Relaxed structures from a DFT study of the reaction SiH2Cl* → SiH2* + Cl* (decomposition of an adsorbed fragment; the group's Cl moves to a surface Ge atom that is bonded to its site, and its Si atom bonds to a surface Ge atom that is bonded to its site) at neighbouring atoms of two dimers in one row (Ge-SiH2Cl and Ge-Cl) on otherwise clean Ge(001)-2×1

They can include metastable forms and reference structures, such as a clean host or a free molecule. Learned potentials proposed many of the starting structures, and made any amorphous part.

A slab (Cl2Ge112H34Si), relaxed in r2SCAN+rVV10 with the first 64 atoms held:
149
Lattice="16.001 0 0 0 16.001 0 0 0 25" pbc="T T F"
H 2 0.829 6
H 6 0.829 6
H 10.001 0.829 6
H 14.001 0.829 6
H 2 3.171 6
H 6 3.171 6
H 10.001 3.171 6
H 14.001 3.171 6
H 2 4.829 6
H 6 4.829 6
H 10.001 4.829 6
H 14.001 4.829 6
H 2 7.171 6
H 6 7.171 6
H 10.001 7.171 6
H 14.001 7.171 6
H 2 8.83 6
H 6 8.83 6
H 10.001 8.83 6
H 14.001 8.83 6
H 2 11.172 6
H 6 11.172 6
H 10.001 11.172 6
H 14.001 11.172 6
H 2 12.83 6
H 6 12.83 6
H 10.001 12.83 6
H 14.001 12.83 6
H 2 15.172 6
H 6 15.172 6
H 10.001 15.172 6
H 14.001 15.172 6
Ge 2 2 7
Ge 6 2 7
Ge 10.001 2 7
Ge 14.001 2 7
Ge 2 6 7
Ge 6 6 7
Ge 10.001 6 7
Ge 14.001 6 7
Ge 2 10.001 7
Ge 6 10.001 7
Ge 10.001 10.001 7
Ge 14.001 10.001 7
Ge 2 14.001 7
Ge 6 14.001 7
Ge 10.001 14.001 7
Ge 14.001 14.001 7
Ge 0 2 8.414
Ge 4 2 8.414
Ge 8.001 2 8.414
Ge 12.001 2 8.414
Ge 0 6 8.414
Ge 4 6 8.414
Ge 8.001 6 8.414
Ge 12.001 6 8.414
Ge 0 10.001 8.414
Ge 4 10.001 8.414
Ge 8.001 10.001 8.414
Ge 12.001 10.001 8.414
Ge 0 14.001 8.414
Ge 4 14.001 8.414
Ge 8.001 14.001 8.414
Ge 12.001 14.001 8.414
Ge 4.052 0.004 9.816
Ge 7.981 -0.001 9.822
Ge 12.062 -0.001 9.823
Ge 15.987 0.002 9.821
Ge 4.016 4.001 9.829
Ge 7.942 4 9.83
Ge 12.011 3.995 9.827
Ge 15.936 4.001 9.825
Ge 4.061 7.997 9.819
Ge 7.991 8.006 9.834
Ge 12.06 8.003 9.827
Ge 15.991 7.999 9.824
Ge 4.012 12 9.823
Ge 7.944 12 9.821
Ge 12.026 12.002 9.819
Ge 15.941 11.999 9.824
Ge 2.027 0.003 11.145
Ge 10.027 0.009 11.142
Ge 1.966 4.002 11.145
Ge 2.034 7.998 11.145
Ge 1.97 11.998 11.148
Ge 9.984 11.988 11.131
Ge 9.973 4.007 11.156
Ge 10.04 7.99 11.165
Ge 6.014 0.018 11.313
Ge 14.032 0.01 11.324
Ge 5.974 4.014 11.337
Ge 13.967 4.004 11.331
Ge 6.02 7.984 11.323
Ge 14.033 7.987 11.323
Ge 5.975 11.992 11.322
Ge 13.975 11.994 11.332
Ge 1.995 2.002 12.535
Ge 10.002 1.994 12.547
Ge 1.996 6 12.54
Ge 2 9.998 12.537
Ge 9.983 10.02 12.543
Ge 1.996 14.002 12.53
Ge 10 13.989 12.505
Ge 9.972 5.991 12.551
Ge 5.949 14.014 12.749
Ge 5.988 2.007 12.789
Ge 13.996 2.004 12.792
Ge 6.021 6.003 12.817
Ge 13.976 5.998 12.801
Ge 5.973 9.986 12.772
Ge 14.006 9.983 12.784
Ge 14.017 14.009 12.774
Ge 8.043 14.037 14.047
Ge 3.904 1.877 14.13
Ge 11.911 1.886 14.142
Ge 0.081 2.132 14.13
Ge 8.067 2.181 14.137
Ge 0.074 5.866 14.128
Ge 8.122 5.948 14.138
Ge 3.916 6.133 14.129
Ge 11.885 6.142 14.14
Ge 11.923 9.783 14.122
Ge 3.908 9.862 14.138
Ge 8.069 9.904 14.069
Ge 0.087 10.119 14.126
Ge 0.089 13.873 14.126
Ge 3.897 14.135 14.133
Ge 11.922 14.159 14.09
Ge 0.984 0.004 14.915
Ge 9.013 0.088 14.943
Ge 3.009 4.009 14.919
Ge 10.983 4.015 14.908
Ge 0.982 7.989 14.919
Ge 3.015 11.996 14.915
Ge 11.23 11.972 14.883
Ge 8.737 11.981 15.19
Ge 8.781 7.969 15.393
Ge 3.375 0.007 15.749
Ge 0.617 4.001 15.745
Ge 8.605 4.049 15.729
Ge 0.621 11.996 15.738
Ge 11.408 15.999 15.749
Ge 3.374 7.993 15.753
Ge 11.344 7.981 15.797
Cl 8.278 12.028 17.328
Si 7.562 8.041 17.443
H 6.491 9.068 17.4
H 6.953 6.719 17.736
Cl 8.824 8.497 19.01

A slab (Cl2Ge112H36Si), relaxed in r2SCAN+rVV10 with the first 64 atoms held:
151
Lattice="16.001 0 0 0 16.001 0 0 0 25" pbc="T T F"
H 2 0.829 6
H 6 0.829 6
H 10.001 0.829 6
H 14.001 0.829 6
H 2 3.171 6
H 6 3.171 6
H 10.001 3.171 6
H 14.001 3.171 6
H 2 4.829 6
H 6 4.829 6
H 10.001 4.829 6
H 14.001 4.829 6
H 2 7.171 6
H 6 7.171 6
H 10.001 7.171 6
H 14.001 7.171 6
H 2 8.83 6
H 6 8.83 6
H 10.001 8.83 6
H 14.001 8.83 6
H 2 11.172 6
H 6 11.172 6
H 10.001 11.172 6
H 14.001 11.172 6
H 2 12.83 6
H 6 12.83 6
H 10.001 12.83 6
H 14.001 12.83 6
H 2 15.172 6
H 6 15.172 6
H 10.001 15.172 6
H 14.001 15.172 6
Ge 2 2 7
Ge 6 2 7
Ge 10.001 2 7
Ge 14.001 2 7
Ge 2 6 7
Ge 6 6 7
Ge 10.001 6 7
Ge 14.001 6 7
Ge 2 10.001 7
Ge 6 10.001 7
Ge 10.001 10.001 7
Ge 14.001 10.001 7
Ge 2 14.001 7
Ge 6 14.001 7
Ge 10.001 14.001 7
Ge 14.001 14.001 7
Ge 0 2 8.414
Ge 4 2 8.414
Ge 8.001 2 8.414
Ge 12.001 2 8.414
Ge 0 6 8.414
Ge 4 6 8.414
Ge 8.001 6 8.414
Ge 12.001 6 8.414
Ge 0 10.001 8.414
Ge 4 10.001 8.414
Ge 8.001 10.001 8.414
Ge 12.001 10.001 8.414
Ge 0 14.001 8.414
Ge 4 14.001 8.414
Ge 8.001 14.001 8.414
Ge 12.001 14.001 8.414
Ge 4.016 0 9.826
Ge 7.943 0.001 9.826
Ge 12.016 0.003 9.822
Ge 15.942 0.001 9.823
Ge 4.058 3.999 9.822
Ge 7.986 3.997 9.821
Ge 12.059 3.998 9.825
Ge 15.981 4.001 9.828
Ge 4.012 7.999 9.824
Ge 7.953 8.001 9.823
Ge 12.023 7.998 9.818
Ge 15.94 8 9.824
Ge 4.06 12.002 9.823
Ge 7.981 12.003 9.82
Ge 12.051 12.002 9.823
Ge 15.986 12.001 9.829
Ge 2.028 4.001 11.144
Ge 10.025 3.998 11.146
Ge 1.969 8.002 11.148
Ge 9.988 8 11.14
Ge 2.032 12.003 11.149
Ge 10.018 12.001 11.14
Ge 1.971 15.999 11.147
Ge 9.978 15.998 11.148
Ge 5.974 -0.001 11.331
Ge 13.973 0.006 11.325
Ge 6.028 3.993 11.322
Ge 14.022 4.006 11.338
Ge 5.978 8.001 11.316
Ge 13.975 7.995 11.33
Ge 6.026 12.007 11.327
Ge 14.018 11.997 11.327
Ge 1.999 2 12.531
Ge 9.999 1.998 12.542
Ge 1.997 6 12.536
Ge 10.039 5.994 12.512
Ge 2.002 10.003 12.54
Ge 10.013 10.001 12.499
Ge 2.004 14.002 12.544
Ge 9.971 14.003 12.519
Ge 5.998 2.001 12.794
Ge 14.002 2 12.796
Ge 5.985 5.999 12.771
Ge 13.982 6.001 12.807
Ge 5.988 9.994 12.775
Ge 14.003 9.999 12.789
Ge 6.007 14.006 12.797
Ge 14.015 14.004 12.777
Ge 8.113 9.974 14.033
Ge 0.091 1.87 14.13
Ge 8.082 1.859 14.142
Ge 3.909 2.127 14.127
Ge 11.917 2.148 14.143
Ge 3.912 5.87 14.133
Ge 11.876 5.908 14.122
Ge 8.098 6.032 14.061
Ge 0.079 6.131 14.128
Ge 0.086 9.871 14.133
Ge 11.884 9.997 14.073
Ge 3.917 10.133 14.138
Ge 3.923 13.869 14.138
Ge 11.907 13.981 14.08
Ge 0.089 14.129 14.138
Ge 8.108 14.129 14.108
Ge 10.954 0.055 14.945
Ge 0.985 4.004 14.916
Ge 9.037 3.959 14.943
Ge 3.012 8.002 14.914
Ge 0.993 11.998 14.921
Ge 3.016 15.996 14.92
Ge 8.708 12.027 15.232
Ge 8.786 8.013 15.349
Ge 11.285 7.972 15.315
Ge 11.212 11.99 15.341
Ge 0.624 0.002 15.749
Ge 3.377 3.997 15.744
Ge 11.421 4.031 15.745
Ge 0.622 7.997 15.744
Ge 3.389 12.002 15.759
Ge 8.568 15.982 15.757
H 11.784 8.008 16.768
H 11.713 12.009 16.793
Cl 7.888 11.943 17.265
Si 7.891 7.903 17.549
H 6.599 8.623 17.646
H 7.695 6.479 17.921
Cl 9.211 8.726 18.893

A slab (Cl2Ge112H34Si), relaxed in r2SCAN+rVV10 with the first 64 atoms held:
149
Lattice="16.001 0 0 0 16.001 0 0 0 25" pbc="T T F"
H 2 0.829 6
H 6 0.829 6
H 10.001 0.829 6
H 14.001 0.829 6
H 2 3.171 6
H 6 3.171 6
H 10.001 3.171 6
H 14.001 3.171 6
H 2 4.829 6
H 6 4.829 6
H 10.001 4.829 6
H 14.001 4.829 6
H 2 7.171 6
H 6 7.171 6
H 10.001 7.171 6
H 14.001 7.171 6
H 2 8.83 6
H 6 8.83 6
H 10.001 8.83 6
H 14.001 8.83 6
H 2 11.172 6
H 6 11.172 6
H 10.001 11.172 6
H 14.001 11.172 6
H 2 12.83 6
H 6 12.83 6
H 10.001 12.83 6
H 14.001 12.83 6
H 2 15.172 6
H 6 15.172 6
H 10.001 15.172 6
H 14.001 15.172 6
Ge 2 2 7
Ge 6 2 7
Ge 10.001 2 7
Ge 14.001 2 7
Ge 2 6 7
Ge 6 6 7
Ge 10.001 6 7
Ge 14.001 6 7
Ge 2 10.001 7
Ge 6 10.001 7
Ge 10.001 10.001 7
Ge 14.001 10.001 7
Ge 2 14.001 7
Ge 6 14.001 7
Ge 10.001 14.001 7
Ge 14.001 14.001 7
Ge 0 2 8.414
Ge 4 2 8.414
Ge 8.001 2 8.414
Ge 12.001 2 8.414
Ge 0 6 8.414
Ge 4 6 8.414
Ge 8.001 6 8.414
Ge 12.001 6 8.414
Ge 0 10.001 8.414
Ge 4 10.001 8.414
Ge 8.001 10.001 8.414
Ge 12.001 10.001 8.414
Ge 0 14.001 8.414
Ge 4 14.001 8.414
Ge 8.001 14.001 8.414
Ge 12.001 14.001 8.414
Ge 4.016 -0.002 9.829
Ge 7.942 0 9.831
Ge 12.01 0.004 9.827
Ge 15.935 -0.001 9.825
Ge 4.056 3.997 9.817
Ge 7.984 4.002 9.823
Ge 12.065 4 9.822
Ge 15.988 3.999 9.821
Ge 4.011 8 9.823
Ge 7.944 8.001 9.821
Ge 12.023 7.998 9.819
Ge 15.94 8.001 9.823
Ge 4.063 12.003 9.821
Ge 7.99 12 9.829
Ge 12.063 12.001 9.824
Ge 15.991 12.002 9.825
Ge 2.029 3.997 11.144
Ge 10.032 3.995 11.142
Ge 1.968 8.003 11.147
Ge 9.982 8.019 11.135
Ge 2.035 12.004 11.145
Ge 1.966 15.996 11.145
Ge 10.038 12.023 11.153
Ge 9.972 15.994 11.16
Ge 6.02 3.983 11.317
Ge 14.033 3.988 11.324
Ge 5.973 8.007 11.32
Ge 13.973 8.006 11.329
Ge 6.025 12.014 11.326
Ge 14.033 12.012 11.324
Ge 5.973 15.986 11.337
Ge 13.966 15.995 11.331
Ge 1.997 1.998 12.532
Ge 10.004 2.009 12.544
Ge 1.995 5.999 12.53
Ge 10.001 6.014 12.509
Ge 1.998 10.003 12.536
Ge 9.988 10.004 12.52
Ge 1.998 14 12.544
Ge 9.973 14.01 12.559
Ge 5.992 1.992 12.791
Ge 13.996 1.994 12.793
Ge 5.955 5.99 12.754
Ge 14.015 5.992 12.772
Ge 5.976 10.008 12.775
Ge 14.001 10.012 12.782
Ge 6.018 13.996 12.816
Ge 13.976 14.002 12.8
Ge 8.073 1.82 14.136
Ge 0.084 1.863 14.128
Ge 3.905 2.121 14.128
Ge 11.911 2.103 14.139
Ge 11.924 5.831 14.097
Ge 3.899 5.868 14.133
Ge 8.052 5.984 14.055
Ge 0.086 6.125 14.127
Ge 0.081 9.879 14.124
Ge 8.083 10.05 14.054
Ge 3.908 10.14 14.138
Ge 11.911 10.205 14.108
Ge 11.893 13.844 14.147
Ge 3.918 13.864 14.135
Ge 0.072 14.128 14.126
Ge 8.112 14.072 14.144
Ge 9.007 3.918 14.943
Ge 0.983 3.993 14.913
Ge 3.009 8.007 14.911
Ge 11.195 8.017 14.865
Ge 0.983 12.006 14.918
Ge 3.01 15.989 14.916
Ge 10.988 15.974 14.913
Ge 8.719 8.01 15.259
Ge 8.847 12.021 15.314
Ge 3.374 3.992 15.744
Ge 11.403 3.99 15.749
Ge 0.615 8.004 15.736
Ge 0.618 15.994 15.742
Ge 8.608 15.959 15.742
Ge 3.375 12.005 15.761
Ge 11.385 11.998 15.815
Cl 7.796 11.91 17.258
Si 8.613 7.986 17.63
H 8.706 6.591 18.128
H 7.432 8.661 18.21
Cl 10.321 8.98 18.241

A slab (Cl2Ge112H36Si), relaxed in r2SCAN+rVV10 with the first 64 atoms held:
151
Lattice="16.001 0 0 0 16.001 0 0 0 25" pbc="T T F"
H 2 0.829 6
H 6 0.829 6
H 10.001 0.829 6
H 14.001 0.829 6
H 2 3.171 6
H 6 3.171 6
H 10.001 3.171 6
H 14.001 3.171 6
H 2 4.829 6
H 6 4.829 6
H 10.001 4.829 6
H 14.001 4.829 6
H 2 7.171 6
H 6 7.171 6
H 10.001 7.171 6
H 14.001 7.171 6
H 2 8.83 6
H 6 8.83 6
H 10.001 8.83 6
H 14.001 8.83 6
H 2 11.172 6
H 6 11.172 6
H 10.001 11.172 6
H 14.001 11.172 6
H 2 12.83 6
H 6 12.83 6
H 10.001 12.83 6
H 14.001 12.83 6
H 2 15.172 6
H 6 15.172 6
H 10.001 15.172 6
H 14.001 15.172 6
Ge 2 2 7
Ge 6 2 7
Ge 10.001 2 7
Ge 14.001 2 7
Ge 2 6 7
Ge 6 6 7
Ge 10.001 6 7
Ge 14.001 6 7
Ge 2 10.001 7
Ge 6 10.001 7
Ge 10.001 10.001 7
Ge 14.001 10.001 7
Ge 2 14.001 7
Ge 6 14.001 7
Ge 10.001 14.001 7
Ge 14.001 14.001 7
Ge 0 2 8.414
Ge 4 2 8.414
Ge 8.001 2 8.414
Ge 12.001 2 8.414
Ge 0 6 8.414
Ge 4 6 8.414
Ge 8.001 6 8.414
Ge 12.001 6 8.414
Ge 0 10.001 8.414
Ge 4 10.001 8.414
Ge 8.001 10.001 8.414
Ge 12.001 10.001 8.414
Ge 0 14.001 8.414
Ge 4 14.001 8.414
Ge 8.001 14.001 8.414
Ge 12.001 14.001 8.414
Ge 4.017 0 9.825
Ge 7.941 0.001 9.826
Ge 12.017 0.003 9.824
Ge 15.942 0.001 9.822
Ge 4.05 3.995 9.813
Ge 7.999 3.999 9.825
Ge 12.052 4.003 9.836
Ge 15.988 3.998 9.823
Ge 4.009 8 9.823
Ge 7.947 8.001 9.82
Ge 12.031 7.999 9.82
Ge 15.944 7.999 9.824
Ge 4.049 12.006 9.814
Ge 7.992 12.002 9.823
Ge 12.041 11.996 9.835
Ge 15.99 12.004 9.823
Ge 1.971 0 11.144
Ge 2.029 4.004 11.147
Ge 9.988 8.002 11.129
Ge 9.975 15.999 11.148
Ge 10.025 4.032 11.186
Ge 1.968 8.002 11.152
Ge 2.029 12.001 11.151
Ge 10.015 11.971 11.183
Ge 13.975 0.006 11.327
Ge 6.022 3.975 11.292
Ge 14.034 3.998 11.326
Ge 5.974 8.001 11.312
Ge 13.984 7.993 11.334
Ge 6.018 12.029 11.295
Ge 14.028 12.003 11.317
Ge 5.974 15.998 11.332
Ge 2 2.001 12.53
Ge 10.005 2.003 12.548
Ge 2 6.001 12.545
Ge 2 10.003 12.546
Ge 2.002 14.004 12.538
Ge 9.968 14.002 12.525
Ge 10.032 6.052 12.566
Ge 10.002 9.947 12.556
Ge 5.976 5.966 12.725
Ge 5.973 10.033 12.725
Ge 5.995 2 12.788
Ge 14.011 2.001 12.798
Ge 14.017 5.983 12.794
Ge 14.037 10.012 12.775
Ge 6.005 14.005 12.795
Ge 14.021 14.003 12.777
Ge 8.046 6.017 14.049
Ge 8.048 9.985 14.029
Ge 0.097 1.872 14.135
Ge 8.078 1.85 14.142
Ge 3.91 2.127 14.126
Ge 11.923 2.143 14.146
Ge 3.935 5.859 14.113
Ge 11.925 5.887 14.116
Ge 0.093 6.137 14.149
Ge 11.933 10.011 14.063
Ge 3.935 10.143 14.114
Ge 3.919 13.867 14.13
Ge 11.911 13.982 14.079
Ge 0.094 14.126 14.137
Ge 8.106 14.128 14.116
Ge 0.097 9.862 14.154
Ge 9.029 3.949 14.939
Ge 0.994 4.004 14.921
Ge 3.065 8.001 14.872
Ge 0.997 11.995 14.923
Ge 3.017 15.995 14.916
Ge 10.957 0.052 14.95
Ge 8.71 12.023 15.241
Ge 11.221 11.988 15.338
Ge 11.791 7.971 15.401
Ge 8.033 8.012 15.465
Ge 0.626 0 15.749
Ge 3.391 4.001 15.74
Ge 11.415 4.026 15.746
Ge 3.396 11.998 15.749
Ge 0.692 7.996 15.76
Ge 8.569 15.98 15.767
H 6.703 7.988 16.237
Cl 13.547 8.002 16.748
H 11.72 12.005 16.79
Si 9.931 8.022 16.886
Cl 7.947 11.945 17.297
H 9.972 9.253 17.718
H 9.958 6.817 17.758

A slab (Cl2Ge112H34Si), relaxed in r2SCAN+rVV10 with the first 64 atoms held:
149
Lattice="16.001 0 0 0 16.001 0 0 0 25" pbc="T T F"
H 2 0.829 6
H 6 0.829 6
H 10.001 0.829 6
H 14.001 0.829 6
H 2 3.171 6
H 6 3.171 6
H 10.001 3.171 6
H 14.001 3.171 6
H 2 4.829 6
H 6 4.829 6
H 10.001 4.829 6
H 14.001 4.829 6
H 2 7.171 6
H 6 7.171 6
H 10.001 7.171 6
H 14.001 7.171 6
H 2 8.83 6
H 6 8.83 6
H 10.001 8.83 6
H 14.001 8.83 6
H 2 11.172 6
H 6 11.172 6
H 10.001 11.172 6
H 14.001 11.172 6
H 2 12.83 6
H 6 12.83 6
H 10.001 12.83 6
H 14.001 12.83 6
H 2 15.172 6
H 6 15.172 6
H 10.001 15.172 6
H 14.001 15.172 6
Ge 2 2 7
Ge 6 2 7
Ge 10.001 2 7
Ge 14.001 2 7
Ge 2 6 7
Ge 6 6 7
Ge 10.001 6 7
Ge 14.001 6 7
Ge 2 10.001 7
Ge 6 10.001 7
Ge 10.001 10.001 7
Ge 14.001 10.001 7
Ge 2 14.001 7
Ge 6 14.001 7
Ge 10.001 14.001 7
Ge 14.001 14.001 7
Ge 0 2 8.414
Ge 4 2 8.414
Ge 8.001 2 8.414
Ge 12.001 2 8.414
Ge 0 6 8.414
Ge 4 6 8.414
Ge 8.001 6 8.414
Ge 12.001 6 8.414
Ge 0 10.001 8.414
Ge 4 10.001 8.414
Ge 8.001 10.001 8.414
Ge 12.001 10.001 8.414
Ge 0 14.001 8.414
Ge 4 14.001 8.414
Ge 8.001 14.001 8.414
Ge 12.001 14.001 8.414
Ge 4.016 0.001 9.825
Ge 7.942 0 9.826
Ge 12.017 0.002 9.824
Ge 15.943 0.001 9.822
Ge 4.051 3.995 9.812
Ge 7.996 3.999 9.824
Ge 12.053 4.005 9.837
Ge 15.99 3.998 9.822
Ge 4.009 7.999 9.823
Ge 7.946 8.002 9.823
Ge 12.028 7.999 9.825
Ge 15.946 7.999 9.823
Ge 4.05 12.007 9.813
Ge 7.99 12.001 9.823
Ge 12.044 11.995 9.837
Ge 15.992 12.004 9.821
Ge 1.971 0.001 11.145
Ge 2.03 4.007 11.147
Ge 9.984 7.998 11.143
Ge 9.979 15.999 11.149
Ge 10.022 4.025 11.182
Ge 1.969 8.002 11.154
Ge 2.03 12.001 11.15
Ge 10.013 11.976 11.183
Ge 5.973 0 11.33
Ge 13.976 0.008 11.326
Ge 6.022 3.975 11.292
Ge 14.036 3.996 11.325
Ge 5.971 8 11.314
Ge 13.984 7.99 11.334
Ge 6.017 12.03 11.295
Ge 14.031 12.004 11.316
Ge 2 2.004 12.53
Ge 10 2.001 12.546
Ge 2.002 6.002 12.548
Ge 2.002 10.003 12.545
Ge 2.001 14.004 12.538
Ge 9.956 13.998 12.533
Ge 10.036 6.044 12.573
Ge 9.996 9.955 12.569
Ge 5.979 5.964 12.727
Ge 5.97 10.033 12.722
Ge 5.996 2 12.788
Ge 14.008 2.001 12.797
Ge 14.022 5.981 12.792
Ge 14.046 10.012 12.771
Ge 6.001 14.008 12.792
Ge 14.023 14.003 12.776
Ge 0.095 1.872 14.133
Ge 8.079 1.852 14.139
Ge 3.91 2.126 14.124
Ge 11.919 2.139 14.141
Ge 3.94 5.854 14.114
Ge 11.929 5.876 14.114
Ge 8.036 6.02 14.07
Ge 8.026 9.984 14.052
Ge 11.946 10.02 14.063
Ge 3.936 10.142 14.112
Ge 3.918 13.866 14.13
Ge 11.918 13.966 14.084
Ge 0.093 14.127 14.137
Ge 8.092 14.137 14.118
Ge 0.095 6.136 14.152
Ge 0.101 9.859 14.154
Ge 10.961 0.042 14.938
Ge 0.995 4.003 14.922
Ge 9.027 3.954 14.935
Ge 3.074 7.997 14.87
Ge 0.996 11.995 14.921
Ge 3.016 15.994 14.913
Ge 8.691 12.029 15.238
Ge 11.806 7.967 15.382
Ge 11.223 11.985 15.372
Ge 8.014 8.009 15.483
Ge 0.626 0.001 15.748
Ge 3.393 3.997 15.742
Ge 11.413 4.019 15.743
Ge 3.396 11.996 15.749
Ge 0.699 7.995 15.76
Ge 8.576 15.986 15.764
Cl 13.576 7.994 16.724
Si 9.934 8.017 16.872
Cl 7.907 11.966 17.285
H 9.985 6.807 17.737
H 10.003 9.243 17.708

A slab (Cl2Ge112H34Si), relaxed in r2SCAN+rVV10 with the first 64 atoms held:
149
Lattice="16.001 0 0 0 16.001 0 0 0 25" pbc="T T F"
H 2 0.829 6
H 6 0.829 6
H 10.001 0.829 6
H 14.001 0.829 6
H 2 3.171 6
H 6 3.171 6
H 10.001 3.171 6
H 14.001 3.171 6
H 2 4.829 6
H 6 4.829 6
H 10.001 4.829 6
H 14.001 4.829 6
H 2 7.171 6
H 6 7.171 6
H 10.001 7.171 6
H 14.001 7.171 6
H 2 8.83 6
H 6 8.83 6
H 10.001 8.83 6
H 14.001 8.83 6
H 2 11.172 6
H 6 11.172 6
H 10.001 11.172 6
H 14.001 11.172 6
H 2 12.83 6
H 6 12.83 6
H 10.001 12.83 6
H 14.001 12.83 6
H 2 15.172 6
H 6 15.172 6
H 10.001 15.172 6
H 14.001 15.172 6
Ge 2 2 7
Ge 6 2 7
Ge 10.001 2 7
Ge 14.001 2 7
Ge 2 6 7
Ge 6 6 7
Ge 10.001 6 7
Ge 14.001 6 7
Ge 2 10.001 7
Ge 6 10.001 7
Ge 10.001 10.001 7
Ge 14.001 10.001 7
Ge 2 14.001 7
Ge 6 14.001 7
Ge 10.001 14.001 7
Ge 14.001 14.001 7
Ge 0 2 8.414
Ge 4 2 8.414
Ge 8.001 2 8.414
Ge 12.001 2 8.414
Ge 0 6 8.414
Ge 4 6 8.414
Ge 8.001 6 8.414
Ge 12.001 6 8.414
Ge 0 10.001 8.414
Ge 4 10.001 8.414
Ge 8.001 10.001 8.414
Ge 12.001 10.001 8.414
Ge 0 14.001 8.414
Ge 4 14.001 8.414
Ge 8.001 14.001 8.414
Ge 12.001 14.001 8.414
Ge 4.021 0 9.831
Ge 7.95 0.001 9.837
Ge 12.019 0 9.825
Ge 15.938 0 9.826
Ge 4.052 3.995 9.813
Ge 7.981 4.008 9.833
Ge 12.05 4.006 9.835
Ge 15.991 3.995 9.817
Ge 4.009 8 9.816
Ge 7.946 8.001 9.828
Ge 12.031 8 9.819
Ge 15.949 8 9.817
Ge 4.051 12.006 9.813
Ge 7.983 11.994 9.834
Ge 12.051 11.994 9.836
Ge 15.991 12.006 9.817
Ge 1.968 0 11.145
Ge 2.029 3.996 11.144
Ge 1.972 8.001 11.146
Ge 9.996 7.998 11.148
Ge 2.028 12.007 11.145
Ge 9.993 0.001 11.153
Ge 10.02 3.979 11.178
Ge 10.021 12.022 11.179
Ge 5.977 0.001 11.343
Ge 13.969 0 11.332
Ge 6.009 3.968 11.313
Ge 14.035 3.974 11.31
Ge 5.966 8.001 11.311
Ge 13.984 8 11.318
Ge 6.008 12.033 11.312
Ge 14.035 12.027 11.311
Ge 1.996 1.999 12.538
Ge 1.998 5.998 12.531
Ge 1.999 10.004 12.529
Ge 1.997 14.003 12.542
Ge 9.965 1.985 12.558
Ge 9.99 6.037 12.553
Ge 9.998 9.962 12.551
Ge 9.968 14.017 12.558
Ge 5.946 5.982 12.732
Ge 14.021 5.975 12.741
Ge 5.946 10.021 12.731
Ge 14.024 10.025 12.742
Ge 6.014 1.994 12.816
Ge 13.974 1.993 12.8
Ge 6.013 14.008 12.813
Ge 13.976 14.007 12.8
Ge 8.026 5.91 14.046
Ge 8.028 10.084 14.04
Ge 0.072 1.866 14.124
Ge 8.105 1.885 14.147
Ge 3.911 2.128 14.13
Ge 11.884 2.124 14.142
Ge 11.946 5.82 14.076
Ge 3.904 5.859 14.132
Ge 0.08 6.116 14.111
Ge 0.083 9.884 14.111
Ge 3.902 10.142 14.132
Ge 11.951 10.185 14.077
Ge 3.914 13.872 14.133
Ge 11.887 13.886 14.143
Ge 0.071 14.134 14.126
Ge 8.104 14.113 14.144
Ge 3.008 -0.001 14.916
Ge 10.952 0.004 14.918
Ge 0.982 3.988 14.909
Ge 3.014 8 14.9
Ge 0.983 12.011 14.911
Ge 11.659 8.002 15.078
Ge 8.338 7.999 15.229
Ge 8.845 3.946 15.29
Ge 8.841 12.05 15.284
Ge 0.613 0 15.74
Ge 11.379 4.011 15.732
Ge 0.609 7.999 15.717
Ge 11.375 11.994 15.726
Ge 3.374 3.992 15.754
Ge 3.375 12.009 15.757
Ge 8.579 15.999 15.751
Si 10.051 8.005 16.825
Cl 7.87 4.075 17.266
Cl 7.872 11.916 17.262
H 10.104 6.759 17.629
H 10.102 9.256 17.622
